Relaxed structures: Pnma Ca2Si(011) on Fm-3m Xe(110)

1 cell of Ca2Si(011) on 3 of Xe(110), with [100] along [1-1-2]; the film is strained by +3.9% and −1.2% in the plane and −0.9% along its normal. The learned potential PET-MAD placed the film on the substrate, for up to three pairs of terminations. DFT then relaxed up to 6 Å on each side of the interface, with the rest of the substrate held and the rest of the film rigid, and the same atoms of each slab alone.

The interface (48 Ca, 24 Si and 27 Xe atoms), relaxed in r2SCAN+rVV10:
99
Lattice="4.3282 6.1209 0 -8.6563 6.1209 0 0 0 57.6" pbc="T T F"
Xe -4.349 6.123 6.663
Xe -0.021 6.123 6.663
Xe 4.308 6.123 6.663
Xe -2.188 3.061 8.92
Xe 2.14 3.061 8.92
Xe -2.188 9.181 8.92
Xe -4.354 6.117 11.131
Xe -0.026 6.117 11.131
Xe 4.302 6.117 11.131
Xe -2.164 3.061 13.353
Xe 2.164 3.061 13.353
Xe -2.164 9.181 13.353
Xe 0 0 15.517
Xe -4.328 6.121 15.517
Xe 0 6.121 15.517
Xe -2.164 3.061 17.681
Xe 2.164 3.061 17.681
Xe -2.164 9.181 17.681
Xe 0.042 6.112 19.82
Xe -8.585 6.132 19.917
Xe -4.269 6.116 19.875
Xe -2.088 3.021 22.051
Xe -6.329 9.207 22.09
Xe -2.082 9.187 22.106
Xe 0.087 6.012 23.988
Xe -4.221 6.041 24.129
Xe -8.477 6.3 24.314
Ca 1.326 7.118 27.058
Ca -4.504 8.06 27.063
Ca 0.657 2.088 27.705
Ca -4.316 4.244 27.715
Si 2.544 4.451 27.992
Si -1.592 7.79 27.986
Si -1.92 2.946 29.012
Si -5.985 6.383 29.015
Ca -0.178 5.305 29.158
Ca -3.295 10.076 29.16
Ca -3.312 6.538 30.334
Ca 3.161 6.493 30.334
Ca -0.169 8.661 30.8
Ca -6.455 8.939 30.794
Ca -1.243 3.57 31.926
Ca -6.344 5.538 31.927
Si 0.706 5.967 32.096
Si -3.62 9.027 32.097
Si 0.525 1.496 33.226
Si -3.798 4.551 33.227
Ca 3.288 4.997 33.414
Ca -1.86 6.905 33.412
Ca -5.246 7.703 34.477
Ca 1.411 7.924 34.48
Ca 0.224 4.179 35.046
Ca -2.099 10.071 35.048
Ca 0.354 0.766 36.114
Ca -3.161 4.973 36.114
Si -1.217 7.327 36.3
Si -5.543 10.387 36.301
Si -1.398 2.856 37.429
Si -5.721 5.911 37.43
Ca 1.365 6.357 37.618
Ca -3.783 8.265 37.616
Ca 1.487 2.942 38.68
Ca -0.513 9.284 38.684
Ca -1.7 5.539 39.25
Ca -4.022 11.431 39.252
Ca -1.569 2.125 40.318
Ca -5.084 6.333 40.318
Si 1.19 5.625 40.505
Si -3.14 8.687 40.503
Si -3.321 4.216 41.633
Si -7.645 7.271 41.634
Ca -0.558 7.717 41.822
Ca -5.707 9.625 41.819
Ca -0.436 4.302 42.884
Ca -2.436 10.644 42.888
Ca 2.712 6.67 43.455
Ca -3.623 6.899 43.454
Ca -3.492 3.485 44.522
Ca -7.007 7.693 44.522
Si -0.733 6.985 44.708
Si -5.064 10.047 44.707
Si -0.911 2.51 45.837
Si -5.244 5.575 45.837
Ca 1.027 4.864 46.023
Ca -2.482 9.077 46.025
Ca -2.424 5.658 47.135
Ca -4.381 12.066 47.133
Ca -5.547 8.049 47.594
Ca 0.979 8.095 47.59
Ca -0.023 3.161 48.797
Ca -5.558 4.513 48.799
Si 1.698 5.533 48.902
Si -2.896 8.22 48.905
Si -2.751 4.006 49.968
Si -7.265 6.808 49.963
Ca -0.893 6.385 50.212
Ca -4.561 10.384 50.217
Ca -1.563 1.361 50.933
Ca -4.379 6.568 50.941

The strained slab of Pnma Ca2Si(011) alone (48 Ca and 24 Si atoms), relaxed in r2SCAN+rVV10:
72
Lattice="4.3282 6.1209 0 -8.6563 6.1209 0 0 0 38.4" pbc="T T F"
Ca 1.315 7.102 7.257
Ca -4.501 8.059 7.257
Ca 0.643 2.074 7.933
Ca -4.31 4.249 7.932
Si 2.541 4.455 8.222
Si -1.595 7.787 8.22
Si -1.931 2.937 9.245
Si -5.983 6.388 9.246
Ca -0.188 5.302 9.38
Ca -3.302 10.079 9.378
Ca -3.316 6.536 10.567
Ca 3.148 6.495 10.569
Ca -0.173 8.661 11.027
Ca -6.464 8.942 11.026
Ca -1.253 3.571 12.156
Ca -6.355 5.537 12.157
Si 0.692 5.97 12.326
Si -3.634 9.03 12.328
Si 0.512 1.499 13.456
Si -3.812 4.554 13.457
Ca 3.274 5 13.645
Ca -1.874 6.908 13.642
Ca -5.259 7.706 14.707
Ca 1.397 7.927 14.711
Ca 0.21 4.182 15.277
Ca -2.112 10.074 15.278
Ca 0.34 0.768 16.345
Ca -3.175 4.976 16.345
Si -1.231 7.33 16.53
Si -5.557 10.389 16.531
Si -1.411 2.859 17.66
Si -5.735 5.914 17.66
Ca 1.351 6.36 17.849
Ca -3.797 8.268 17.846
Ca 1.474 2.945 18.911
Ca -0.526 9.287 18.914
Ca -1.713 5.542 19.48
Ca -4.035 11.434 19.482
Ca -1.583 2.128 20.548
Ca -5.098 6.336 20.548
Si 1.176 5.628 20.735
Si -3.154 8.69 20.734
Si -3.335 4.218 21.863
Si -7.658 7.274 21.864
Ca -5.72 9.628 22.05
Ca -0.572 7.72 22.052
Ca -0.449 4.305 23.114
Ca -2.449 10.647 23.118
Ca 2.698 6.673 23.686
Ca -3.636 6.902 23.684
Ca -3.506 3.488 24.752
Ca -7.021 7.696 24.752
Si -0.747 6.988 24.939
Si -5.077 10.05 24.937
Si -0.925 2.513 26.068
Si -5.258 5.578 26.067
Ca 1.013 4.867 26.253
Ca -2.495 9.08 26.256
Ca -2.437 5.661 27.366
Ca -4.395 12.069 27.364
Ca -5.56 8.052 27.824
Ca 0.965 8.097 27.82
Ca -0.037 3.164 29.027
Ca -5.572 4.516 29.03
Si 1.685 5.536 29.133
Si -2.91 8.223 29.135
Si -2.764 4.009 30.199
Si -7.278 6.811 30.194
Ca -0.906 6.388 30.443
Ca -4.575 10.387 30.447
Ca -1.576 1.363 31.163
Ca -4.392 6.571 31.171
